Relaxed structures: Ni(111) on ZrO2(111) (baddeleyite structure)

The metal film is strained to fit the substrate, and the learned potential PET-MAD placed it. DFT then relaxed the substrate's upper half and the film's two nearest planes, with the rest of the film rigid.

The substrate's slab alone (48 O and 24 Zr atoms), relaxed in r2SCAN+rVV10:
72
Lattice="4.1843 6.7435 0 -10.4719 6.7435 0 0 0 26.5284" pbc="T T F"
O -4.007 3.567 5.5
O -7.151 10.31 5.5
O -1.075 2.902 5.769
O -6.321 5.459 5.839
O 1.007 5.459 5.839
O -4.219 9.646 5.769
O -2.502 6.27 6.024
O -5.646 13.013 6.024
Zr -4.341 5.273 6.437
Zr 2.987 5.273 6.437
Zr -0.751 4.881 6.503
Zr -3.895 11.625 6.503
Zr -2.982 2.312 6.693
Zr -6.126 9.055 6.693
Zr 0.361 1.599 6.773
Zr -2.783 8.342 6.773
O -4.689 7.441 7.093
O 2.639 7.441 7.093
O -8.041 8.318 7.156
O -0.713 8.318 7.156
O -2.702 4.117 7.619
O -5.846 10.86 7.619
O 0.308 3.471 7.751
O -2.835 10.215 7.751
O -7.862 5.826 8.326
O -0.534 5.826 8.326
O -4.878 5.175 8.499
O 2.45 5.175 8.499
O 0.43 0.945 8.73
O -2.714 7.689 8.73
O -6.108 8.602 8.908
O 1.22 8.602 8.908
Zr -8.02 7.625 9.282
Zr -0.692 7.625 9.282
Zr -4.595 7.146 9.359
Zr 2.733 7.146 9.359
Zr -6.757 4.445 9.516
Zr 0.571 4.445 9.516
Zr -3.329 3.961 9.652
Zr -6.473 10.704 9.652
O -8.329 9.719 9.977
O -1.001 9.719 9.977
O -1.299 3.893 10.163
O -4.442 10.636 10.163
O -6.472 6.41 10.381
O 0.857 6.41 10.381
O -3.486 5.77 10.563
O -6.629 12.514 10.563
O -1.187 1.373 11.14
O -4.331 8.116 11.14
O -8.646 7.471 11.265
O -1.318 7.471 11.265
O -3.294 3.286 11.754
O 0.686 4.139 11.779
O -6.438 10.03 11.754
O -2.457 10.882 11.779
Zr -1.218 3.243 12.12
Zr -4.361 9.987 12.12
Zr -8.354 9.27 12.192
Zr -1.026 9.27 12.192
Zr -6.996 6.31 12.443
Zr 0.332 6.31 12.443
Zr -3.265 6.711 12.382
Zr 4.063 6.711 12.382
O -1.498 5.314 12.862
O -4.642 12.057 12.862
O -5.019 6.122 13.049
O 2.309 6.122 13.049
O 0.211 1.943 13.122
O -2.933 8.687 13.122
O -7.326 8.016 13.381
O 0.002 8.016 13.381

The strained film alone (80 Ni atoms), relaxed in r2SCAN+rVV10:
80
Lattice="4.1843 6.7435 0 -10.4719 6.7435 0 0 0 26.5284" pbc="T T F"
Ni -0.011 1.993 15.436
Ni -2.106 3.341 15.436
Ni -0.013 4.353 15.436
Ni -4.2 4.69 15.436
Ni 2.081 5.364 15.436
Ni -2.107 5.701 15.436
Ni -6.295 6.039 15.436
Ni -0.014 6.713 15.436
Ni -4.202 7.05 15.436
Ni -8.389 7.387 15.436
Ni 2.08 7.724 15.436
Ni -2.108 8.062 15.436
Ni -6.296 8.399 15.436
Ni -0.015 9.073 15.436
Ni -4.203 9.41 15.436
Ni -8.39 9.748 15.436
Ni -2.109 10.422 15.436
Ni -6.297 10.759 15.436
Ni -4.204 11.771 15.436
Ni -6.298 13.119 15.436
Ni -0.726 0.824 17.447
Ni -2.82 2.172 17.447
Ni -0.727 3.184 17.447
Ni -4.915 3.521 17.447
Ni 1.366 4.195 17.447
Ni -2.822 4.533 17.447
Ni -7.009 4.87 17.447
Ni -0.728 5.544 17.447
Ni -4.916 5.881 17.447
Ni -9.103 6.218 17.447
Ni 1.365 6.556 17.447
Ni -2.823 6.893 17.447
Ni -7.01 7.23 17.447
Ni -0.729 7.904 17.447
Ni -4.917 8.241 17.447
Ni -9.105 8.579 17.447
Ni -2.824 9.253 17.447
Ni -7.011 9.59 17.447
Ni -4.918 10.602 17.447
Ni -7.013 11.95 17.447
Ni -1.441 2.017 19.466
Ni 0.653 3.028 19.466
Ni -3.535 3.365 19.466
Ni -1.442 4.377 19.466
Ni -5.629 4.714 19.466
Ni 0.652 5.388 19.466
Ni -3.536 5.726 19.466
Ni -7.724 6.063 19.466
Ni 2.745 6.4 19.466
Ni -1.443 6.737 19.466
Ni -5.631 7.074 19.466
Ni -9.818 7.411 19.466
Ni 0.65 7.749 19.466
Ni -3.537 8.086 19.466
Ni -7.725 8.423 19.466
Ni -1.444 9.097 19.466
Ni -5.632 9.435 19.466
Ni -3.538 10.446 19.466
Ni -7.726 10.783 19.466
Ni -5.633 11.795 19.466
Ni -0.045 1.904 21.467
Ni -2.139 3.253 21.467
Ni -0.046 4.265 21.467
Ni -4.234 4.602 21.467
Ni 2.047 5.276 21.467
Ni -2.14 5.613 21.467
Ni -6.328 5.95 21.467
Ni -0.047 6.625 21.467
Ni -4.235 6.962 21.467
Ni -8.422 7.299 21.467
Ni 2.046 7.636 21.467
Ni -2.141 7.973 21.467
Ni -6.329 8.311 21.467
Ni -0.048 8.985 21.467
Ni -4.236 9.322 21.467
Ni -8.423 9.659 21.467
Ni -2.143 10.334 21.467
Ni -6.33 10.671 21.467
Ni -4.237 11.682 21.467
Ni -6.331 13.031 21.467
